Relaxed crystal structures

BaMg2Sb2 (P-3m1), relaxed in HSEsol:
{"group": "P-3m1", "cell": {"a": 4.75, "c": 8.085}, "sites": [["Ba", "1a", 0, 0, 0], ["Mg", "2d", "1/3", "2/3", 0.3756], ["Sb", "2d", "1/3", "2/3", 0.7329]]}

LiBaSb (P63/mmc), relaxed in HSEsol:
{"group": "P6_3/mmc", "cell": {"a": 4.875, "c": 9.011}, "sites": [["Ba", "2a", 0, 0, 0], ["Li", "2d", "1/3", "2/3", 0.75], ["Sb", "2c", "1/3", "2/3", 0.25]]}

BaAgSb (P63/mmc), relaxed in HSEsol:
{"group": "P6_3/mmc", "cell": {"a": 4.81, "c": 9.172}, "sites": [["Ba", "2a", 0, 0, 0], ["Ag", "2d", "1/3", "2/3", 0.75], ["Sb", "2c", "1/3", "2/3", 0.25]]}

BaMg2Sb2 (I4/mmm), relaxed in HSEsol:
{"group": "I4/mmm", "cell": {"a": 4.529, "c": 14.563}, "sites": [["Ba", "2a", 0, 0, 0], ["Mg", "4d", 0, 0.5, 0.25], ["Sb", "4e", 0, 0, 0.3696]]}

BaCd2Sb2 (P-3m1), relaxed in HSEsol:
{"group": "P-3m1", "cell": {"a": 4.755, "c": 8.026}, "sites": [["Ba", "1a", 0, 0, 0], ["Cd", "2d", "1/3", "2/3", 0.369], ["Sb", "2d", "1/3", "2/3", 0.7372]]}

BaMg5Sb4 (I-4m2), relaxed in HSEsol:
{"group": "I-4m2", "cell": {"a": 4.577, "c": 28.141}, "sites": [["Ba", "2a", 0, 0, 0], ["Mg", "2c", 0, 0.5, 0.25], ["Mg", "4f", 0, 0.5, 0.1284], ["Mg", "4f", 0, 0.5, 0.632], ["Sb", "4e", 0, 0, 0.4315], ["Sb", "4e", 0, 0, 0.1899]]}

NaBaSb (P63/mmc), relaxed in HSEsol:
{"group": "P6_3/mmc", "cell": {"a": 5.228, "c": 8.587}, "sites": [["Ba", "2a", 0, 0, 0], ["Na", "2d", "1/3", "2/3", 0.75], ["Sb", "2c", "1/3", "2/3", 0.25]]}

BaCdSb2 (I4/mmm), relaxed in HSEsol:
{"group": "I4/mmm", "cell": {"a": 4.508, "c": 24.295}, "sites": [["Ba", "4e", 0, 0, 0.1123], ["Cd", "4d", 0, 0.5, 0.25], ["Sb", "4c", 0, 0.5, 0], ["Sb", "4e", 0, 0, 0.3255]]}

BaCa2Sb2 (I4/mmm), relaxed in HSEsol:
{"group": "I4/mmm", "cell": {"a": 4.946, "c": 14.708}, "sites": [["Ba", "2a", 0, 0, 0], ["Ca", "4d", 0, 0.5, 0.25], ["Sb", "4e", 0, 0, 0.3763]]}

BaMg5Sb4 (P-3m1), relaxed in HSEsol:
{"group": "P-3m1", "cell": {"a": 4.643, "c": 15.266}, "sites": [["Ba", "1a", 0, 0, 0], ["Mg", "1b", 0, 0, 0.5], ["Mg", "2d", "1/3", "2/3", 0.2038], ["Mg", "2d", "1/3", "2/3", 0.6672], ["Sb", "2d", "1/3", "2/3", 0.856], ["Sb", "2d", "1/3", "2/3", 0.3946]]}

BaMg5Sb4 (R3m), relaxed in HSEsol:
{"group": "R3m", "cell": {"a": 4.706, "c": 47.617}, "sites": [["Ba", "3a", 0, 0, 0], ["Mg", "3a", 0, 0, 0.7326], ["Mg", "3a", 0, 0, 0.4405], ["Mg", "3a", 0, 0, 0.1563], ["Mg", "3a", 0, 0, 0.5585], ["Mg", "3a", 0, 0, 0.2708], ["Sb", "3a", 0, 0, 0.3818], ["Sb", "3a", 0, 0, 0.7954], ["Sb", "3a", 0, 0, 0.2121], ["Sb", "3a", 0, 0, 0.6233]]}
